Relaxed point defects in Ba3ScBi3 (Cmce)

Each is one defect in a periodic cell, named by the atoms that it adds and removes. Nearby atoms may have rearranged, and its site needn't be the most stable one. Unless it was free, the lattice is the bulk crystal's, which may come from another functional.

Sn in place of one Bi atom (Ba48Bi47Sc16Sn, atomic moments summing to 0.5 μB), relaxed in r2SCAN+rVV10:
112
Lattice="0 -14.9628 0 0 -7.4814 14.4951 -21.7559 0 0" pbc="T T T"
Sc -12.725 -14.963 0.003
Sc -9.033 -14.962 0.003
Sc -19.91 -11.221 -0.001
Sc -1.848 -11.221 0
Sc -12.725 -7.481 0
Sc -9.034 -7.48 0
Sc -19.915 -3.734 0.012
Sc -1.842 -3.734 0.013
Bi -10.879 -13.301 1.494
Bi -0.001 -9.549 1.478
Bi -10.88 -5.819 1.493
Bi -0.001 -2.062 1.501
Bi -18.263 -12.76 1.761
Bi -3.495 -12.758 1.764
Bi -14.366 -9.026 1.767
Bi -7.391 -9.025 1.766
Bi -18.271 -5.286 1.772
Bi -3.484 -5.285 1.774
Bi -14.367 -1.544 1.77
Bi -7.389 -1.543 1.769
Ba -14.728 -12.616 1.924
Ba -7.03 -12.616 1.926
Ba -17.906 -8.879 1.916
Ba -3.853 -8.877 1.918
Ba -14.73 -5.134 1.923
Ba -7.027 -5.133 1.923
Ba -17.908 -1.389 1.917
Ba -3.85 -1.388 1.916
Ba -0.001 -13.625 2.311
Ba -10.88 -9.91 2.255
Ba -0.001 -6.171 2.263
Ba -10.879 -2.429 2.26
Ba -0.001 -17.406 5.009
Ba -10.881 -13.637 4.987
Ba -0.005 -9.926 4.974
Ba -10.88 -6.158 4.989
Ba -14.731 -16.342 5.322
Ba -7.03 -16.339 5.321
Ba -17.943 -12.605 5.322
Ba -3.816 -12.602 5.324
Ba -14.729 -8.866 5.323
Ba -7.033 -8.868 5.323
Ba -17.904 -5.128 5.321
Ba -3.854 -5.129 5.322
Bi -18.291 -16.486 5.463
Bi -3.467 -16.481 5.462
Bi -14.375 -12.748 5.477
Bi -7.386 -12.749 5.478
Bi -18.263 -8.998 5.469
Bi -3.496 -8.996 5.469
Bi -14.37 -5.266 5.476
Bi -7.386 -5.264 5.476
Bi -10.879 -17.02 5.765
Sn -0.002 -13.293 5.794
Bi -10.882 -9.542 5.76
Bi -0.001 -5.816 5.763
Sc -12.722 -18.701 7.248
Sc -9.036 -18.701 7.248
Sc -12.724 -11.222 7.246
Sc -9.04 -11.222 7.246
Sc -19.917 -7.492 7.249
Sc -1.841 -7.491 7.249
Sc -19.926 -14.965 7.267
Sc -1.832 -14.963 7.27
Bi -10.882 -12.902 8.733
Bi -0.001 -9.181 8.729
Bi -10.878 -5.421 8.731
Bi 0 -16.67 8.751
Bi -14.38 -17.177 9.018
Bi -7.379 -17.176 9.019
Bi -18.27 -13.425 9.028
Bi -3.489 -13.424 9.03
Bi -14.371 -9.697 9.023
Bi -7.391 -9.697 9.023
Bi -18.266 -5.962 9.022
Bi -3.491 -5.959 9.023
Ba -17.921 -17.331 9.181
Ba -3.836 -17.33 9.182
Ba -14.727 -13.582 9.175
Ba -7.03 -13.579 9.174
Ba -17.907 -9.839 9.172
Ba -3.851 -9.837 9.174
Ba -14.723 -6.1 9.173
Ba -7.033 -6.102 9.173
Ba -10.879 -16.288 9.506
Ba -0.003 -12.564 9.522
Ba -10.879 -8.807 9.508
Ba 0 -5.079 9.524
Ba -10.878 -20.014 12.237
Ba 0 -16.272 12.238
Ba -10.879 -12.532 12.239
Ba 0 -8.803 12.239
Ba -17.9 -21.054 12.577
Ba -3.856 -21.052 12.577
Ba -14.727 -17.309 12.576
Ba -7.03 -17.309 12.576
Ba -17.902 -13.566 12.588
Ba -3.855 -13.565 12.588
Ba -14.727 -9.827 12.578
Ba -7.03 -9.827 12.578
Bi -14.366 -20.901 12.73
Bi -7.393 -20.901 12.729
Bi -18.271 -17.157 12.724
Bi -3.489 -17.157 12.726
Bi -14.366 -13.418 12.728
Bi -7.393 -13.418 12.728
Bi -18.271 -9.683 12.73
Bi -3.488 -9.682 12.733
Bi -0.002 -20.381 13.027
Bi -10.879 -16.624 13.002
Bi -0.001 -12.878 13.008
Bi -10.879 -9.142 13.005

Zn in place of one Sc atom (Ba24Bi24Sc7Zn, charge +1), relaxed in r2SCAN+rVV10:
56
Lattice="10.8779 -3.7407 0 0 -14.9628 0 0 -7.4814 -14.4951" pbc="T T T"
Zn 9.449 -22.436 -14.493
Sc 1.828 -18.705 -14.485
Bi 7.292 -23.571 -13.186
Bi 0.016 -9.484 -13.047
Bi 0.068 -17.02 -12.937
Bi 3.516 -20.208 -12.718
Bi 7.42 -16.437 -12.691
Bi 3.498 -12.735 -12.723
Ba 6.989 -12.644 -12.668
Ba 3.857 -16.359 -12.562
Ba 3.762 -8.81 -12.599
Ba 7.179 -20 -12.472
Ba 10.819 -24.749 -12.339
Ba 0.034 -13.627 -12.223
Ba 10.861 -13.617 -9.549
Ba 0.042 -17.396 -9.441
Ba 3.85 -20.076 -9.177
Ba 7.04 -16.325 -9.158
Ba 3.822 -12.593 -9.178
Bi 7.366 -12.685 -9.1
Ba 6.981 -8.833 -9.131
Bi 7.395 -20.256 -8.974
Bi 3.515 -16.48 -9.013
Bi 3.478 -9.007 -9.035
Bi 10.837 -9.584 -8.791
Bi 0.021 -13.278 -8.73
Sc 1.819 -7.484 -7.259
Sc 9.063 -18.703 -7.248
Sc 1.868 -14.963 -7.237
Sc 9.012 -11.217 -7.25
Bi 0.015 -16.648 -5.764
Bi 10.837 -12.86 -5.713
Bi 7.4 -17.154 -5.511
Bi 3.484 -5.963 -5.501
Ba 6.995 -13.608 -5.375
Bi 3.509 -13.436 -5.445
Bi 7.364 -9.752 -5.399
Ba 3.855 -17.343 -5.33
Ba 3.818 -9.836 -5.313
Ba 7.025 -6.113 -5.335
Ba 0.03 -12.527 -5.048
Ba 0 -5.092 -4.957
Ba 0.039 -1.345 -2.283
Ba 10.81 -12.646 -2.153
Ba 7.198 -17.394 -2.014
Ba 3.778 -13.62 -1.888
Ba 3.83 -6.09 -1.948
Ba 6.979 -9.783 -1.832
Bi 3.471 -9.677 -1.77
Bi 7.404 -6.006 -1.797
Bi 3.542 -2.26 -1.789
Bi 0.065 -12.911 -1.547
Bi 0.003 -5.474 -1.464
Bi 7.288 -13.854 -1.29
Sc 9.086 -7.482 -0.001
Sc 1.851 -3.741 -0.018

Zn in place of one Sc atom (Ba24Bi24Sc7Zn, atomic moments summing to 0.6 μB), relaxed in r2SCAN+rVV10:
56
Lattice="10.8779 -3.7407 0 0 -14.9628 0 0 -7.4814 -14.4951" pbc="T T T"
Sc 9.055 -14.966 -14.491
Bi 10.85 -20.833 -12.967
Bi 0.009 -9.52 -13.019
Bi 7.391 -23.917 -12.805
Bi 3.508 -20.24 -12.766
Bi 7.409 -16.536 -12.73
Bi 3.488 -12.761 -12.728
Ba 7.155 -20.199 -12.602
Ba 3.858 -16.384 -12.584
Ba 7.018 -12.64 -12.611
Ba 3.815 -8.862 -12.59
Ba 10.802 -24.764 -12.354
Ba 0.012 -13.679 -12.247
Ba 0.023 -17.4 -9.457
Ba 0.012 -9.882 -9.526
Ba 3.876 -20.095 -9.196
Ba 7.049 -16.369 -9.177
Ba 3.848 -12.614 -9.173
Ba 7.034 -8.847 -9.153
Bi 7.411 -20.243 -9.035
Bi 3.51 -16.497 -9.023
Bi 7.388 -12.743 -9.04
Bi 3.504 -9.021 -9.025
Bi 0.002 -5.852 -8.792
Bi 0.019 -13.288 -8.736
Sc 9.04 -11.221 -7.25
Sc 1.849 -7.484 -7.259
Sc 9.051 -18.707 -7.248
Sc 1.865 -14.97 -7.244
Bi 0.018 -16.644 -5.757
Bi 0.003 -9.115 -5.715
Bi 7.417 -17.168 -5.459
Bi 3.51 -13.428 -5.473
Bi 7.392 -9.705 -5.454
Bi 3.51 -5.951 -5.496
Ba 3.877 -17.319 -5.317
Ba 7.036 -13.589 -5.339
Ba 3.852 -9.833 -5.328
Ba 7.05 -6.078 -5.317
Ba 0.028 -12.53 -5.044
Ba 0.016 -5.089 -4.976
Ba 0.003 -1.301 -2.248
Ba 10.789 -12.643 -2.147
Ba 7.137 -17.221 -1.877
Ba 3.796 -13.578 -1.918
Ba 7.007 -9.806 -1.885
Ba 3.854 -6.07 -1.927
Bi 3.463 -9.673 -1.768
Bi 7.402 -5.924 -1.761
Bi 3.518 -2.21 -1.765
Bi 7.372 -13.493 -1.673
Bi 10.845 -16.583 -1.534
Bi 0.004 -5.445 -1.481
Zn 9.123 -14.969 -0.001
Sc 1.795 -11.222 -0.008
Sc 1.839 -3.74 -0.009

Zn in place of one Sc atom (Ba48Bi48Sc15Zn, charge -1), relaxed in r2SCAN+rVV10:
112
Lattice="0 -14.9628 0 0 -7.4814 14.4951 -21.7559 0 0" pbc="T T T"
Sc -12.722 -7.481 0.001
Sc -9.053 -7.481 -0.001
Sc -19.905 -3.74 0.004
Sc -1.853 -3.74 0.004
Zn -12.696 0.001 0
Sc -9.092 0 -0.001
Bi -10.928 -13.349 1.519
Bi -0.004 -9.565 1.49
Bi -10.881 -5.783 1.477
Bi -0.006 -2.079 1.492
Bi -14.374 -1.513 1.739
Bi -18.252 -12.759 1.757
Ba -14.622 -12.778 1.82
Bi -3.494 -12.768 1.767
Bi -14.354 -9.056 1.759
Bi -7.402 -9.028 1.765
Bi -18.272 -5.293 1.775
Bi -3.501 -5.287 1.768
Bi -7.411 -1.547 1.76
Ba -7.054 -12.64 1.903
Ba -17.874 -8.9 1.914
Ba -3.87 -8.878 1.914
Ba -14.72 -5.114 1.904
Ba -7.064 -5.116 1.922
Ba -17.896 -1.384 1.905
Ba -3.873 -1.396 1.915
Ba -10.994 -2.319 2.147
Ba -21.747 -13.649 2.253
Ba -10.891 -9.949 2.251
Ba -0.004 -6.173 2.256
Ba -0.007 -17.377 4.986
Ba -10.874 -13.657 5.011
Ba -0.002 -9.895 4.989
Ba -10.883 -6.131 4.965
Ba -14.707 -16.33 5.302
Ba -7.056 -16.349 5.302
Ba -17.881 -12.606 5.302
Ba -3.856 -12.603 5.319
Ba -14.715 -8.874 5.309
Ba -7.045 -8.861 5.317
Ba -17.9 -5.122 5.325
Ba -3.859 -5.122 5.322
Bi -18.263 -16.489 5.468
Bi -3.503 -16.489 5.475
Bi -14.356 -12.742 5.462
Bi -7.388 -12.745 5.472
Bi -18.263 -9.01 5.478
Bi -3.497 -9.01 5.473
Bi -14.376 -5.273 5.476
Bi -7.386 -5.279 5.488
Bi -10.884 -17.058 5.723
Bi -0.005 -13.282 5.762
Bi -10.874 -9.531 5.761
Bi 0 -5.803 5.768
Sc -19.908 -14.96 7.241
Sc -1.85 -14.962 7.247
Sc -12.716 -11.222 7.247
Sc -9.041 -11.223 7.248
Sc -1.85 -7.481 7.247
Sc -12.731 -3.74 7.247
Sc -9.043 -3.741 7.248
Sc -19.908 -7.485 7.255
Bi -0.001 -16.641 8.727
Bi -10.875 -12.913 8.734
Bi -0.005 -9.162 8.733
Bi -10.885 -5.386 8.772
Bi -14.375 -17.169 9.021
Bi -7.385 -17.166 9.006
Bi -18.261 -13.435 9.016
Bi -3.495 -13.434 9.024
Bi -14.354 -9.701 9.035
Bi -7.386 -9.7 9.021
Bi -18.261 -5.955 9.027
Bi -3.501 -5.956 9.021
Ba -17.9 -17.322 9.17
Ba -3.858 -17.322 9.173
Ba -14.714 -13.569 9.188
Ba -7.044 -13.583 9.177
Ba -17.879 -9.838 9.193
Ba -3.855 -9.841 9.177
Ba -14.706 -6.114 9.194
Ba -7.054 -6.096 9.19
Ba -10.882 -16.313 9.53
Ba -0.001 -12.549 9.506
Ba -10.872 -8.787 9.484
Ba -0.005 -5.067 9.509
Ba -0.005 -16.271 12.24
Ba -10.891 -12.495 12.243
Ba -21.746 -8.795 12.242
Ba -10.994 -20.124 12.349
Ba -17.896 -21.059 12.592
Ba -3.873 -21.049 12.58
Ba -14.72 -17.328 12.592
Ba -7.065 -17.328 12.573
Ba -3.871 -13.565 12.581
Ba -17.875 -13.545 12.58
Ba -7.054 -9.805 12.591
Bi -7.411 -20.898 12.734
Bi -18.272 -17.151 12.72
Bi -3.502 -17.157 12.727
Bi -14.354 -13.388 12.737
Bi -7.402 -13.415 12.73
Bi -18.251 -9.684 12.738
Ba -14.622 -9.665 12.677
Bi -3.494 -9.678 12.728
Bi -14.373 -20.929 12.757
Bi -0.007 -20.365 13.003
Bi -10.882 -16.66 13.018
Bi -0.004 -12.879 13.005
Bi -10.93 -9.095 12.976
Sc -19.906 -18.704 14.491
Sc -1.854 -18.704 14.492

Cu in place of one Sc atom (Ba24Bi24CuSc7, charge -2), relaxed in r2SCAN+rVV10:
56
Lattice="10.8779 -3.7407 0 0 -14.9628 0 0 -7.4814 -14.4951" pbc="T T T"
Sc 9.027 -14.966 -14.491
Sc 1.825 -11.22 -14.488
Bi 10.823 -20.855 -12.963
Bi 10.865 -13.254 -13.017
Bi 7.364 -23.943 -12.758
Ba 7.165 -20.345 -12.716
Bi 3.486 -20.237 -12.742
Bi 7.39 -16.547 -12.736
Bi 3.462 -12.789 -12.718
Ba 3.838 -16.418 -12.587
Ba 7.009 -12.566 -12.605
Ba 3.836 -8.846 -12.582
Ba 10.733 -24.7 -12.417
Ba 10.866 -17.465 -12.265
Ba 0.029 -17.409 -9.487
Ba 0.01 -9.874 -9.536
Ba 3.878 -20.112 -9.224
Ba 7.049 -16.373 -9.194
Ba 3.858 -12.618 -9.176
Ba 7.049 -8.87 -9.221
Bi 7.414 -20.24 -9.031
Bi 3.512 -16.508 -9.01
Bi 7.394 -12.775 -9.019
Bi 3.504 -9.034 -9.003
Bi 0.008 -5.866 -8.798
Bi 0.024 -13.287 -8.745
Sc 9.055 -18.708 -7.249
Sc 1.86 -14.97 -7.243
Sc 9.035 -11.222 -7.247
Sc 1.855 -7.474 -7.249
Bi 0.023 -16.643 -5.745
Bi 0.011 -9.093 -5.696
Bi 7.422 -17.166 -5.469
Bi 3.511 -13.427 -5.481
Bi 7.389 -9.671 -5.479
Bi 3.509 -5.922 -5.493
Ba 3.891 -17.305 -5.29
Ba 7.05 -13.572 -5.271
Ba 3.842 -9.815 -5.299
Ba 7.045 -6.068 -5.305
Ba 0.019 -12.511 -5.002
Ba 0.013 -5.088 -4.955
Ba 0.002 -1.243 -2.227
Ba 10.718 -12.691 -2.088
Ba 3.834 -13.544 -1.9
Ba 7.003 -9.878 -1.895
Ba 3.849 -6.078 -1.913
Ba 7.171 -17.055 -1.781
Bi 3.458 -9.659 -1.772
Bi 7.399 -5.902 -1.761
Bi 3.503 -2.211 -1.753
Bi 7.366 -13.454 -1.735
Bi 10.811 -16.553 -1.531
Bi 10.876 -9.184 -1.474
Cu 9.103 -14.957 -0.004
Sc 1.77 -11.224 -0.005

Cu in place of one Sc atom (Ba24Bi24CuSc7, atomic moments summing to 1.3 μB), loosely relaxed in r2SCAN+rVV10:
56
Lattice="10.8779 -3.7407 0 0 -14.9628 0 0 -7.4814 -14.4951" pbc="T T T"
Sc 1.843 -11.228 -14.482
Bi 10.764 -20.877 -12.981
Bi 0.001 -9.516 -13.02
Bi 7.415 -23.782 -12.858
Bi 3.492 -20.214 -12.736
Bi 7.396 -16.488 -12.721
Bi 3.483 -12.774 -12.709
Ba 7.122 -20.165 -12.641
Ba 3.859 -16.412 -12.583
Ba 7.016 -12.623 -12.604
Ba 3.786 -8.828 -12.563
Ba 10.818 -24.763 -12.371
Ba 10.873 -17.449 -12.236
Ba 0.024 -17.408 -9.466
Ba 10.873 -13.621 -9.527
Ba 3.867 -20.094 -9.194
Ba 7.043 -16.354 -9.166
Ba 3.841 -12.612 -9.165
Ba 7.019 -8.857 -9.161
Bi 7.405 -20.235 -9.026
Bi 3.506 -16.488 -9.021
Bi 7.375 -12.738 -9.043
Bi 3.496 -9.014 -9.014
Bi 10.856 -9.589 -8.795
Bi 0.02 -13.285 -8.732
Sc 1.832 -7.473 -7.261
Sc 9.06 -18.712 -7.247
Sc 1.86 -14.968 -7.235
Sc 9.025 -11.222 -7.249
Bi 0.018 -16.652 -5.751
Bi 10.87 -12.861 -5.727
Bi 7.413 -17.163 -5.484
Bi 3.515 -13.44 -5.465
Bi 3.498 -5.946 -5.498
Bi 7.372 -9.71 -5.448
Ba 3.871 -17.32 -5.309
Ba 7.034 -13.579 -5.295
Ba 3.829 -9.826 -5.312
Ba 7.036 -6.093 -5.324
Ba 0.034 -12.528 -5.017
Ba 0.001 -5.094 -4.964
Ba 10.765 -12.659 -2.158
Ba 0.027 -1.272 -2.247
Ba 7.187 -17.202 -1.905
Ba 3.804 -13.567 -1.9
Ba 6.994 -9.833 -1.874
Ba 3.849 -6.076 -1.925
Bi 3.45 -9.66 -1.753
Bi 7.405 -5.931 -1.772
Bi 3.546 -2.214 -1.735
Bi 7.382 -13.548 -1.64
Bi 10.815 -16.567 -1.517
Bi 0.011 -5.454 -1.469
Cu 9.16 -14.965 -0.031
Sc 1.776 -11.233 -0.01
Sc 9.056 -7.481 -0.007

Cu in place of one Sc atom (Ba24Bi24CuSc7, charge +2), loosely relaxed in r2SCAN+rVV10:
56
Lattice="10.8779 -3.7407 0 0 -14.9628 0 0 -7.4814 -14.4951" pbc="T T T"
Sc 1.639 -18.664 -14.423
Sc 2.044 -11.18 -14.289
Bi 6.486 -23.261 -14.166
Bi 10.502 -20.913 -12.969
Bi 0.046 -9.462 -12.994
Bi 7.46 -16.484 -12.82
Ba 7.003 -12.78 -12.709
Ba 7.029 -20.038 -12.63
Bi 3.542 -12.804 -12.562
Bi 3.294 -20.088 -12.544
Ba 3.842 -16.426 -12.479
Ba 10.616 -24.681 -12.375
Ba 0.036 -13.77 -12.256
Ba 3.511 -8.603 -12.232
Ba 0.128 -17.455 -9.489
Ba 0.026 -9.917 -9.477
Ba 7.112 -16.343 -9.265
Bi 7.445 -20.356 -9.117
Bi 7.42 -12.694 -9.148
Ba 3.869 -12.64 -9.053
Ba 3.915 -20.049 -9.034
Bi 3.59 -16.481 -8.915
Ba 6.987 -8.911 -8.925
Bi 0.071 -13.347 -8.777
Bi 10.854 -9.642 -8.791
Bi 3.524 -9.056 -8.813
Sc 9.074 -18.787 -7.356
Sc 1.869 -14.996 -7.19
Sc 9.041 -11.277 -7.226
Sc 1.829 -7.447 -7.17
Bi 7.352 -17.166 -5.771
Bi 10.859 -20.379 -5.708
Bi 10.865 -12.865 -5.664
Ba 6.943 -13.633 -5.418
Bi 7.345 -9.813 -5.385
Ba 7.029 -6.143 -5.382
Bi 3.476 -5.914 -5.378
Bi 3.448 -13.476 -5.32
Ba 3.899 -17.293 -5.234
Ba 3.758 -9.864 -5.173
Ba 10.873 -16.276 -5.093
Ba 10.819 -8.819 -4.965
Ba 7.579 -17.51 -2.385
Ba 0.291 -1.35 -2.214
Ba 10.786 -12.556 -2.133
Ba 6.925 -9.774 -1.867
Ba 3.964 -6.106 -1.851
Bi 7.58 -6.046 -1.863
Ba 3.798 -13.458 -1.753
Bi 7.318 -13.64 -1.733
Bi 0.029 -12.917 -1.565
Bi 3.414 -9.632 -1.612
Bi 0.333 -5.323 -1.474
Bi 4.037 -2.149 -1.423
Cu 9.258 -14.968 -0.301
Sc 9.223 -7.499 -0.04

Cu in place of one Sc atom (Ba24Bi24CuSc7, charge +4), relaxed in r2SCAN+rVV10:
56
Lattice="10.8779 -3.7407 0 0 -14.9628 0 0 -7.4814 -14.4951" pbc="T T T"
Sc 1.94 -11.17 -14.401
Bi 5.503 -22.562 -14.232
Bi 10.871 -13.29 -12.928
Bi 3.606 -20.424 -12.811
Bi 0.009 -17.233 -12.84
Bi 7.496 -16.56 -12.746
Bi 3.581 -12.759 -12.71
Ba 3.899 -16.43 -12.551
Ba 7.41 -20.035 -12.481
Ba 7.049 -12.938 -12.529
Ba 10.804 -24.776 -12.406
Ba 0.135 -13.712 -12.23
Ba 3.384 -9.082 -12.044
Ba 0.048 -17.51 -9.352
Ba 10.828 -13.698 -9.377
Ba 7.07 -16.411 -9.157
Ba 3.921 -20.166 -9.097
Ba 3.859 -12.697 -9.135
Bi 7.419 -20.369 -8.996
Bi 3.535 -16.585 -9.023
Bi 7.38 -12.744 -9.023
Ba 6.971 -8.929 -8.869
Bi 0.004 -5.978 -8.87
Bi 0.001 -13.382 -8.776
Bi 3.505 -9.132 -8.733
Sc 9.064 -18.791 -7.255
Sc 1.853 -15.032 -7.287
Sc 9.05 -11.255 -7.212
Sc 1.815 -7.467 -7.148
Bi 0.041 -16.632 -5.687
Bi 7.396 -17.2 -5.552
Bi 3.51 -13.421 -5.603
Bi 10.85 -12.866 -5.639
Ba 7.007 -13.621 -5.388
Bi 7.393 -9.762 -5.375
Bi 3.496 -5.911 -5.421
Ba 3.885 -17.297 -5.335
Ba 7.048 -6.103 -5.269
Ba 3.834 -9.823 -5.233
Ba 0.022 -12.55 -5.138
Ba 10.863 -8.804 -5.011
Ba 3.653 -13.298 -2.226
Ba 0.029 -8.758 -2.167
Ba 0.063 -1.308 -2.218
Ba 7.356 -17.329 -2.105
Ba 7.002 -9.771 -1.865
Ba 3.934 -6.085 -1.884
Bi 3.479 -9.641 -1.677
Bi 7.483 -5.931 -1.708
Bi 3.716 -16.912 -1.588
Bi 10.834 -16.604 -1.587
Bi 7.368 -13.628 -1.573
Bi 0.226 -5.309 -1.525
Cu 9.528 -14.701 -0.295
Sc 1.752 -11.245 -0.041
Sc 9.155 -7.516 -0.014

Cu in place of one Sc atom (Ba24Bi24CuSc7, charge -1, atomic moments summing to 0.6 μB), relaxed in r2SCAN+rVV10:
56
Lattice="10.8779 -3.7407 0 0 -14.9628 0 0 -7.4814 -14.4951" pbc="T T T"
Cu 9.194 -22.445 -14.487
Sc 1.766 -18.714 -14.487
Sc 9.049 -14.973 -14.484
Sc 1.836 -11.226 -14.489
Bi 10.833 -20.833 -12.968
Bi 0.001 -9.513 -13.021
Bi 7.392 -23.877 -12.839
Bi 3.499 -20.236 -12.736
Bi 7.4 -16.523 -12.711
Bi 3.479 -12.774 -12.711
Ba 7.177 -20.243 -12.637
Ba 3.837 -16.416 -12.583
Ba 7.012 -12.596 -12.632
Ba 3.823 -8.835 -12.588
Ba 10.792 -24.739 -12.369
Ba 0.003 -13.697 -12.247
Ba 0.035 -17.398 -9.478
Ba 0.011 -9.879 -9.533
Ba 3.88 -20.108 -9.203
Ba 7.054 -16.369 -9.168
Ba 3.847 -12.617 -9.165
Ba 7.043 -8.858 -9.201
Bi 7.417 -20.249 -9.014
Bi 3.521 -16.505 -9.003
Bi 7.383 -12.746 -9.039
Bi 3.501 -9.025 -9.02
Bi 10.869 -9.594 -8.776
Bi 0.03 -13.286 -8.722
Sc 1.844 -7.487 -7.25
Sc 9.061 -18.712 -7.238
Sc 1.873 -14.974 -7.229
Sc 9.025 -11.227 -7.238
Bi 0.026 -16.659 -5.752
Bi 10.875 -12.865 -5.71
Bi 7.423 -17.174 -5.458
Bi 3.523 -13.439 -5.456
Bi 3.504 -5.95 -5.488
Bi 7.383 -9.713 -5.432
Ba 3.887 -17.326 -5.296
Ba 7.051 -13.593 -5.275
Ba 3.841 -9.831 -5.302
Ba 7.047 -6.092 -5.31
Ba 0.04 -12.541 -4.998
Ba 0.011 -5.101 -4.95
Ba 0.013 -1.287 -2.233
Ba 10.777 -12.676 -2.113
Ba 3.796 -13.565 -1.876
Ba 3.854 -6.095 -1.91
Ba 7.192 -17.177 -1.834
Ba 6.988 -9.858 -1.846
Bi 3.452 -9.679 -1.764
Bi 7.406 -5.936 -1.765
Bi 3.525 -2.234 -1.757
Bi 7.382 -13.539 -1.627
Bi 10.825 -16.59 -1.511
Bi 0.003 -5.46 -1.46

Cu in place of one Sc atom (Ba24Bi24CuSc7, charge +1, atomic moments summing to 1.9 μB), loosely relaxed in r2SCAN+rVV10:
56
Lattice="10.8779 -3.7407 0 0 -14.9628 0 0 -7.4814 -14.4951" pbc="T T T"
Sc 1.793 -18.717 -14.487
Sc 9.074 -14.962 -14.478
Sc 1.852 -11.229 -14.468
Bi 10.755 -20.917 -12.963
Bi 0.02 -9.493 -13.025
Bi 7.437 -23.811 -12.86
Bi 3.528 -20.257 -12.756
Bi 7.422 -16.507 -12.711
Bi 3.491 -12.778 -12.699
Ba 7.136 -20.133 -12.572
Ba 3.891 -16.395 -12.577
Ba 7.023 -12.651 -12.596
Ba 3.78 -8.861 -12.536
Ba 10.837 -24.76 -12.345
Ba 0.012 -13.717 -12.235
Ba 10.876 -13.63 -9.534
Ba 0.033 -17.409 -9.423
Ba 3.861 -20.102 -9.168
Ba 7.044 -16.353 -9.162
Ba 3.835 -12.617 -9.154
Ba 7.019 -8.875 -9.132
Bi 7.411 -20.25 -9.035
Bi 3.5 -16.502 -9.021
Bi 7.374 -12.738 -9.036
Bi 3.497 -9.021 -9.003
Bi 10.87 -9.595 -8.783
Bi 0.022 -13.294 -8.725
Sc 9.055 -18.714 -7.243
Sc 1.859 -14.982 -7.229
Sc 9.033 -11.226 -7.245
Sc 1.837 -7.487 -7.244
Bi 0.013 -16.66 -5.748
Bi 10.869 -12.866 -5.712
Bi 7.421 -17.167 -5.46
Bi 3.51 -5.955 -5.487
Bi 3.505 -13.453 -5.445
Bi 7.385 -9.714 -5.443
Ba 3.873 -17.325 -5.303
Ba 7.041 -13.581 -5.341
Ba 3.846 -9.836 -5.311
Ba 7.054 -6.097 -5.306
Ba 0.035 -12.533 -5.046
Ba 0.007 -5.1 -4.954
Ba 0.025 -1.287 -2.238
Ba 10.813 -12.644 -2.144
Ba 7.145 -17.285 -1.947
Ba 3.819 -13.573 -1.904
Ba 7.019 -9.79 -1.886
Ba 3.856 -6.087 -1.92
Bi 7.412 -5.947 -1.756
Bi 3.462 -9.674 -1.741
Bi 3.556 -2.213 -1.723
Bi 7.417 -13.577 -1.647
Bi 10.777 -16.541 -1.511
Bi 0.023 -5.455 -1.453
Cu 9.127 -14.969 -0.02

Cu in place of one Sc atom (Ba24Bi24CuSc7, charge +3, atomic moments summing to 0.5 μB), relaxed in r2SCAN+rVV10:
56
Lattice="10.8779 -3.7407 0 0 -14.9628 0 0 -7.4814 -14.4951" pbc="T T T"
Sc 1.925 -11.204 -14.424
Bi 5.513 -22.517 -14.297
Bi -0.001 -9.556 -12.93
Bi 3.588 -20.377 -12.759
Bi 0.006 -17.231 -12.844
Bi 7.476 -16.552 -12.735
Bi 3.558 -12.787 -12.698
Ba 7.403 -20.056 -12.489
Ba 3.886 -16.452 -12.544
Ba 7.029 -12.926 -12.54
Ba 10.818 -24.767 -12.415
Ba 0.117 -13.719 -12.235
Ba 3.428 -9.075 -12.109
Ba 0.052 -17.488 -9.35
Ba 10.832 -13.693 -9.388
Ba 3.917 -20.148 -9.1
Ba 7.062 -16.412 -9.143
Ba 3.848 -12.699 -9.13
Bi 7.418 -20.359 -8.988
Bi 3.531 -16.575 -9.008
Bi 7.373 -12.741 -9.023
Bi 10.869 -9.704 -8.863
Ba 6.967 -8.917 -8.888
Bi 0.005 -13.379 -8.768
Bi 3.498 -9.132 -8.766
Sc 1.854 -15.032 -7.267
Sc 9.06 -18.778 -7.25
Sc 9.044 -11.252 -7.213
Sc 1.817 -7.471 -7.17
Bi 0.027 -16.634 -5.685
Bi 10.852 -12.87 -5.655
Bi 3.512 -13.426 -5.581
Bi 7.399 -17.183 -5.541
Ba 7.011 -13.608 -5.356
Bi 7.391 -9.744 -5.388
Bi 3.496 -5.93 -5.433
Ba 3.884 -17.301 -5.318
Ba 7.053 -6.09 -5.267
Ba 3.832 -9.825 -5.235
Ba 0.026 -12.551 -5.115
Ba 10.868 -8.81 -5.005
Ba 3.671 -13.344 -2.172
Ba 0.052 -8.781 -2.171
Ba 0.094 -1.322 -2.206
Ba 7.364 -17.291 -2.075
Ba 7.013 -9.782 -1.859
Ba 3.932 -6.073 -1.884
Bi 3.49 -9.641 -1.68
Bi 7.484 -5.925 -1.71
Bi 3.702 -17.051 -1.624
Bi 10.846 -16.618 -1.57
Bi 7.421 -13.542 -1.611
Bi 0.17 -5.346 -1.519
Cu 9.53 -14.682 -0.318
Sc 1.775 -11.257 -0.025
Sc 9.143 -7.515 -0.007
